Relaxed structures: Immm RbO(011) on Cmm2 V2MoO8(010)

4 cells of RbO(011) on 5 of V2MoO8(010), with [100] along [001]; the film is strained by −0.8% and −3.4% in the plane and +1.8% along its normal. The learned potential PET-MAD placed the film on the substrate, for up to three pairs of terminations. DFT then relaxed up to 6 Å on each side of the interface, with the rest of the substrate held and the rest of the film rigid, and the same atoms of each slab alone.

The interface (15 Mo, 152 O, 32 Rb and 30 V atoms), relaxed in r2SCAN+rVV10:
229
Lattice="0 3.9991 0 -18.2709 0 0 0 0 60.48" pbc="T T F"
O -16.567 3.449 7.131
O -12.913 3.449 7.131
O -9.259 3.449 7.131
O -5.605 3.449 7.131
O -1.95 3.449 7.131
O -14.683 1.367 7.299
O -11.029 1.367 7.299
O -7.374 1.367 7.299
O -3.72 1.367 7.299
O -0.066 1.367 7.299
V -18.203 3.779 7.536
V -14.549 3.779 7.536
V -10.895 3.779 7.536
V -7.241 3.779 7.536
V -3.586 3.779 7.536
O -14.618 3.598 9.271
O -10.964 3.598 9.271
O -7.31 3.598 9.271
O -3.655 3.598 9.271
O -0.001 3.598 9.271
O -14.703 1.61 11.142
O -11.049 1.61 11.142
O -7.394 1.61 11.142
O -3.74 1.61 11.142
O -0.086 1.61 11.142
O -16.499 3.528 11.149
O -12.845 3.528 11.149
O -9.191 3.528 11.149
O -5.537 3.528 11.149
O -1.883 3.528 11.149
Mo -14.746 3.913 11.14
Mo -11.092 3.913 11.14
Mo -7.438 3.913 11.14
Mo -3.784 3.913 11.14
Mo -0.13 3.913 11.14
O -14.617 3.604 13.007
O -10.963 3.604 13.007
O -7.308 3.604 13.007
O -3.654 3.604 13.007
O 0 3.604 13.007
O -14.617 1.577 14.731
O -10.963 1.577 14.731
O -7.308 1.577 14.731
O -3.654 1.577 14.731
O 0 1.577 14.731
V -14.617 3.973 14.739
V -10.963 3.973 14.739
V -7.308 3.973 14.739
V -3.654 3.973 14.739
V 0 3.973 14.739
O -16.444 3.65 15.141
O -12.79 3.65 15.141
O -9.136 3.65 15.141
O -5.481 3.65 15.141
O -1.827 3.65 15.141
O -14.617 3.65 16.718
O -10.963 3.65 16.718
O -7.308 3.65 16.718
O -3.654 3.65 16.718
O 0 3.65 16.718
O -16.444 1.577 17.128
O -12.79 1.577 17.128
O -9.136 1.577 17.128
O -5.481 1.577 17.128
O -1.827 1.577 17.128
V -16.444 3.973 17.12
V -12.79 3.973 17.12
V -9.136 3.973 17.12
V -5.481 3.973 17.12
V -1.827 3.973 17.12
O -16.444 3.604 18.853
O -12.79 3.604 18.853
O -9.136 3.604 18.853
O -5.481 3.604 18.853
O -1.827 3.604 18.853
O -16.444 1.603 20.729
O -12.79 1.603 20.729
O -9.136 1.603 20.729
O -5.481 1.603 20.729
O -1.827 1.603 20.729
O -14.617 3.535 20.729
O -10.963 3.535 20.729
O -7.308 3.535 20.729
O -3.654 3.535 20.729
O 0 3.535 20.729
Mo -16.444 3.897 20.729
Mo -12.79 3.897 20.729
Mo -9.136 3.897 20.729
Mo -5.481 3.897 20.729
Mo -1.827 3.897 20.729
O -16.444 3.604 22.606
O -12.79 3.604 22.606
O -9.136 3.604 22.606
O -5.481 3.604 22.606
O -1.827 3.604 22.606
O -16.444 1.577 24.33
O -12.79 1.577 24.33
O -9.136 1.577 24.33
O -5.481 1.577 24.33
O -1.827 1.577 24.33
V -16.444 3.973 24.339
V -12.79 3.973 24.339
V -9.136 3.973 24.339
V -5.481 3.973 24.339
V -1.827 3.973 24.339
O -14.617 3.65 24.741
O -10.963 3.65 24.741
O -7.308 3.65 24.741
O -3.654 3.65 24.741
O 0 3.65 24.741
O -16.444 3.65 26.318
O -12.79 3.65 26.318
O -9.136 3.65 26.318
O -5.481 3.65 26.318
O -1.827 3.65 26.318
O -14.617 1.577 26.728
O -10.963 1.577 26.728
O -7.308 1.577 26.728
O -3.654 1.577 26.728
O 0 1.577 26.728
V -14.617 3.973 26.72
V -10.963 3.973 26.72
V -7.308 3.973 26.72
V -3.654 3.973 26.72
V 0 3.973 26.72
O -14.617 3.604 28.452
O -10.963 3.604 28.452
O -7.308 3.604 28.452
O -3.654 3.604 28.452
O 0 3.604 28.452
Mo -14.63 3.845 30.293
Mo -7.322 3.849 30.277
Mo -3.663 3.841 30.287
Mo -0.012 3.846 30.293
Mo -10.976 3.852 30.288
O -14.63 1.548 30.381
O -3.663 1.544 30.379
O -0.008 1.55 30.378
O -10.98 1.556 30.375
O -7.319 1.552 30.361
O -16.456 3.476 30.389
O -12.802 3.481 30.386
O -9.151 3.487 30.354
O -5.488 3.486 30.387
O -1.834 3.474 30.36
O -7.379 3.485 32.263
O -3.627 3.509 32.312
O -14.649 3.557 32.34
O -10.973 3.563 32.327
O -0.067 3.564 32.332
V -7.358 3.615 33.91
V -14.616 3.629 33.997
V -10.969 3.645 33.982
V -3.649 3.602 33.968
V -0.043 3.613 33.996
O -7.466 1.232 34.244
O -3.764 1.21 34.344
O -14.743 1.226 34.409
O -11.062 1.243 34.387
O -5.66 3.301 34.4
O -0.188 1.199 34.453
O -16.641 3.278 34.48
O -12.915 3.309 34.458
O -9.268 3.289 34.492
O -2.003 3.251 34.557
Rb -5.657 1.384 36.3
Rb -9.098 1.343 36.549
Rb -16.583 1.305 36.603
Rb -12.822 1.55 36.652
Rb -2.233 1.327 36.865
O -14.977 3.277 37.696
O -4.115 3.304 37.714
O -7.158 3.404 37.77
O -11.049 3.698 37.844
O -16.104 3.274 38.586
O -3.328 3.343 38.885
O -12.005 3.77 38.902
O -7.828 3.421 39.001
Rb -5.553 1.24 39.383
Rb -14.432 1.253 39.477
Rb -10.092 1.816 39.536
Rb -2.818 0.677 41.404
Rb -16.75 2.774 41.497
Rb -12.11 0.625 41.734
Rb -7.526 2.763 41.696
O -14.85 0.695 42.228
O -5.714 0.695 42.228
O -10.282 2.695 42.228
O -1.147 2.695 42.228
O -15.81 0.726 43.395
O -6.674 0.726 43.395
O -11.242 2.725 43.395
O -2.107 2.725 43.395
Rb -9.444 0.704 43.968
Rb -0.308 0.704 43.968
Rb -14.011 2.703 43.968
Rb -4.876 2.703 43.968
Rb -15.901 0.724 46.279
Rb -6.765 0.724 46.279
Rb -11.333 2.723 46.279
Rb -2.197 2.723 46.279
O -9.531 0.695 46.848
O -0.396 0.695 46.848
O -14.099 2.695 46.848
O -4.963 2.695 46.848
O -10.491 0.726 48.016
O -1.356 0.726 48.016
O -15.059 2.725 48.016
O -5.924 2.725 48.016
Rb -13.26 0.704 48.588
Rb -4.125 0.704 48.588
Rb -17.828 2.703 48.588
Rb -8.693 2.703 48.588
Rb -10.586 0.724 50.895
Rb -1.45 0.724 50.895
Rb -15.154 2.724 50.895
Rb -6.018 2.724 50.895
O -13.339 0.725 51.488
O -4.204 0.725 51.488
O -17.907 2.725 51.488
O -8.771 2.725 51.488
O -14.348 0.726 52.618
O -5.213 0.726 52.618
O -9.78 2.726 52.618
O -0.645 2.726 52.618
Rb -17.122 0.727 53.23
Rb -7.987 0.727 53.23
Rb -12.554 2.726 53.23
Rb -3.419 2.726 53.23

The strained slab of Immm RbO(011) alone (32 O and 32 Rb atoms), relaxed in r2SCAN+rVV10:
64
Lattice="0 3.9991 0 -18.2709 0 0 0 0 30.24" pbc="T T F"
Rb -17.529 0.696 7.02
Rb -8.395 0.696 7.016
Rb -12.961 2.692 7.02
Rb -3.826 2.688 7.02
O -15.723 2.696 7.649
O -6.589 2.696 7.647
O -11.155 0.692 7.65
O -2.021 0.689 7.65
O -12.201 0.692 8.736
O -3.066 0.689 8.736
O -16.769 2.696 8.736
O -7.636 2.696 8.732
Rb -14.931 0.697 9.361
Rb -5.798 0.697 9.358
Rb -10.362 2.693 9.361
Rb -1.228 2.689 9.361
Rb -12.254 0.721 11.66
Rb -3.119 0.721 11.66
Rb -16.821 2.721 11.66
Rb -7.685 2.721 11.661
O -15.014 0.71 12.23
O -5.879 0.71 12.23
O -10.447 2.709 12.23
O -1.311 2.709 12.23
O -15.974 0.74 13.397
O -6.839 0.74 13.397
O -11.407 2.74 13.397
O -2.271 2.74 13.397
Rb -9.608 0.718 13.97
Rb -0.473 0.718 13.97
Rb -14.176 2.718 13.97
Rb -5.04 2.718 13.97
Rb -16.065 0.739 16.281
Rb -6.93 0.739 16.281
Rb -11.498 2.738 16.281
Rb -2.362 2.738 16.281
O -9.696 0.71 16.851
O -0.56 0.71 16.851
O -14.264 2.709 16.851
O -5.128 2.709 16.851
O -10.656 0.74 18.018
O -1.52 0.74 18.018
O -15.224 2.74 18.018
O -6.088 2.74 18.018
Rb -13.425 0.718 18.591
Rb -4.29 0.718 18.591
Rb -17.993 2.718 18.591
Rb -8.857 2.718 18.591
Rb -10.751 0.739 20.897
Rb -1.615 0.739 20.897
Rb -15.318 2.738 20.897
Rb -6.183 2.738 20.897
O -13.504 0.74 21.49
O -4.368 0.74 21.49
O -18.072 2.739 21.49
O -8.936 2.739 21.49
O -14.513 0.741 22.621
O -5.377 0.741 22.621
O -9.945 2.74 22.621
O -0.809 2.74 22.621
Rb -17.287 0.741 23.233
Rb -8.151 0.741 23.233
Rb -12.719 2.741 23.233
Rb -3.583 2.741 23.233
